Relaxed structures: Fm-3m La(100) on P63/mmc Mg(10-10)

6 cells of La(100) on 5 of Mg(10-10), with [001] along [0001]; the film is strained by −0.4% and −0.4% in the plane and +1.2% along its normal. The learned potential PET-MAD placed the film on the substrate, for up to three pairs of terminations. DFT then relaxed up to 6 Å on each side of the interface, with the rest of the substrate held and the rest of the film rigid, and the same atoms of each slab alone.

The interface (La30Mg50), relaxed in r2SCAN+rVV10:
80
Lattice="0 5.2365 0 -15.7088 0 0 0 0 38.4" pbc="T T F"
Mg -12.571 3.925 6.927
Mg -9.429 3.925 6.927
Mg -6.287 3.925 6.927
Mg -3.146 3.925 6.927
Mg -0.004 3.925 6.927
Mg -14.142 1.307 7.691
Mg -11 1.307 7.691
Mg -7.858 1.307 7.691
Mg -4.717 1.307 7.691
Mg -1.575 1.307 7.691
Mg -14.141 3.926 9.618
Mg -10.999 3.926 9.618
Mg -7.857 3.926 9.618
Mg -4.716 3.926 9.618
Mg -1.574 3.926 9.618
Mg -12.569 1.31 10.469
Mg -9.427 1.31 10.469
Mg -6.285 1.31 10.469
Mg -3.144 1.31 10.469
Mg -0.002 1.31 10.469
Mg -12.567 3.927 12.323
Mg -9.425 3.927 12.323
Mg -6.284 3.927 12.323
Mg -3.142 3.927 12.323
Mg 0 3.927 12.323
Mg -14.138 1.309 13.23
Mg -10.996 1.309 13.23
Mg -7.854 1.309 13.23
Mg -4.713 1.309 13.23
Mg -1.571 1.309 13.23
Mg -7.812 3.927 15.019
Mg -4.754 3.927 15.023
Mg -11.003 3.928 15.127
Mg -1.555 3.928 15.137
Mg -14.137 3.928 15.222
Mg -9.379 1.31 15.921
Mg -3.191 1.31 15.911
Mg -15.699 1.309 16.032
Mg -12.567 1.31 16.025
Mg -6.287 1.308 16.129
Mg -9.22 3.929 17.675
Mg -3.335 3.928 17.674
Mg -12.464 3.929 18.15
Mg -0.099 3.928 18.233
Mg -10.886 1.311 18.6
Mg -1.688 1.308 18.577
Mg -4.612 1.311 18.843
Mg -14.12 1.31 18.888
Mg -7.953 1.311 18.854
Mg -6.277 3.929 19.151
La -9.303 3.928 21.032
La -3.238 3.933 21.025
La -14.041 3.93 21.361
La -11.758 1.313 21.75
La -6.262 1.311 21.735
La -0.733 1.313 21.7
La -6.25 3.929 23.806
La -8.942 1.309 23.988
La -3.562 1.315 23.981
La -1.056 3.929 24.045
La -14.112 1.311 24.12
La -11.429 3.935 24.08
La -11.485 1.311 26.629
La -6.249 1.311 26.629
La -1.012 1.311 26.629
La -14.103 3.93 26.629
La -8.867 3.93 26.629
La -3.631 3.93 26.629
La -14.108 1.301 29.373
La -8.871 1.301 29.373
La -3.635 1.301 29.373
La -11.49 3.919 29.373
La -6.253 3.919 29.373
La -1.017 3.919 29.373
La -11.497 1.297 31.734
La -6.261 1.297 31.734
La -1.024 1.297 31.734
La -14.115 3.915 31.734
La -8.879 3.915 31.734
La -3.643 3.915 31.734

The strained slab of Fm-3m La(100) alone (La30), relaxed in r2SCAN+rVV10:
30
Lattice="0 5.2365 0 -15.7088 0 0 0 0 24" pbc="T T F"
La -11.496 1.323 7.062
La -6.261 1.324 7.062
La -1.023 1.324 7.061
La -14.114 3.943 7.06
La -8.878 3.943 7.061
La -3.643 3.942 7.059
La -14.113 1.327 9.463
La -8.877 1.327 9.464
La -3.641 1.326 9.462
La -11.495 3.944 9.465
La -6.259 3.944 9.465
La -1.022 3.944 9.463
La -11.495 1.326 12.024
La -6.259 1.326 12.024
La -1.023 1.326 12.024
La -14.113 3.945 12.024
La -8.877 3.945 12.024
La -3.641 3.945 12.024
La -14.118 1.316 14.768
La -8.882 1.316 14.768
La -3.645 1.316 14.768
La -11.5 3.934 14.768
La -6.263 3.934 14.768
La -1.027 3.934 14.768
La -11.507 1.312 17.13
La -6.271 1.312 17.13
La -1.035 1.312 17.13
La -14.125 3.93 17.13
La -8.889 3.93 17.13
La -3.653 3.93 17.13
